Relaxed structures: Mo(110) on ZrO2(111) (baddeleyite structure)

The metal film is strained to fit the substrate, and the learned potential PET-MAD placed it. DFT then relaxed the substrate's upper half and the film's two nearest planes, with the rest of the film rigid.

The substrate's slab alone (24 O and 12 Zr atoms), relaxed in r2SCAN+rVV10:
36
Lattice="7.3281 0 0 -3.1438 6.7435 0 0 0 27.1157" pbc="T T F"
O 3.321 3.567 5.5
O -1.075 2.902 5.769
O 1.007 5.459 5.839
O -2.502 6.27 6.025
Zr 2.987 5.273 6.437
Zr -0.751 4.881 6.503
Zr 4.346 2.312 6.693
Zr 0.361 1.599 6.773
O 5.783 0.697 7.093
O 2.431 1.574 7.156
O 4.626 4.117 7.619
O 0.308 3.471 7.751
O -0.534 5.826 8.326
O 2.45 5.175 8.499
O 0.43 0.945 8.73
O 4.364 1.859 8.908
Zr 2.452 0.881 9.282
Zr 5.877 0.402 9.359
Zr 0.571 4.445 9.516
Zr 3.999 3.961 9.652
O 2.143 2.976 9.977
O -1.299 3.893 10.163
O 0.857 6.41 10.381
O 3.842 5.771 10.563
O 6.141 1.373 11.14
O 1.826 0.728 11.265
O 4.034 3.286 11.754
O 0.686 4.139 11.779
Zr -1.218 3.243 12.121
Zr 2.118 2.526 12.192
Zr 0.332 6.31 12.443
Zr 4.063 6.711 12.382
O -1.498 5.314 12.862
O 2.309 6.122 13.049
O 0.211 1.943 13.122
O 3.146 1.273 13.381

The strained film alone (28 Mo atoms), relaxed in r2SCAN+rVV10:
28
Lattice="7.3281 0 0 -3.1438 6.7435 0 0 0 27.1157" pbc="T T F"
Mo 6.195 0.279 15.283
Mo 1.558 1.243 15.283
Mo 4.249 2.206 15.283
Mo -0.387 3.169 15.283
Mo 2.304 4.133 15.283
Mo -2.332 5.096 15.283
Mo 0.359 6.059 15.283
Mo 3.876 0.761 17.383
Mo -0.761 1.724 17.383
Mo 1.931 2.688 17.383
Mo 4.623 3.651 17.383
Mo -0.014 4.614 17.383
Mo 2.677 5.578 17.383
Mo -1.959 6.541 17.383
Mo 6.195 0.28 19.599
Mo 1.559 1.243 19.599
Mo 4.25 2.206 19.599
Mo -0.387 3.17 19.599
Mo 2.305 4.133 19.599
Mo -2.332 5.096 19.599
Mo 0.36 6.06 19.599
Mo 3.877 0.761 21.822
Mo -0.76 1.725 21.822
Mo 1.932 2.688 21.822
Mo 4.623 3.651 21.822
Mo -0.013 4.615 21.822
Mo 2.678 5.578 21.822
Mo -1.959 6.541 21.822
